Relaxed surfaces of Ga3Ni4Cd2 (I4/mmm)

Miller indices refer to the conventional cell with roughly a = 2.9 Å, c = 28.3 Å. A slab's termination, or an adsorbate's site, needn't be the most stable one. Unless it was free, the lattice is the bulk crystal's, which may come from another functional.

A (001) slab (2 Cd, 3 Ga and 4 Ni atoms), relaxed in r2SCAN:
9
Lattice="2.9409 0 0 0 2.9409 0 0 0 26.107" pbc="T T F"
Cd 0 0 7.187
Ni 1.47 1.47 8.958
Ga 0 0 10.253
Ni 1.47 1.47 11.683
Ga 0 0 13.053
Ni 1.47 1.47 14.424
Ga 0 0 15.854
Ni 1.47 1.47 17.149
Cd 0 0 18.92
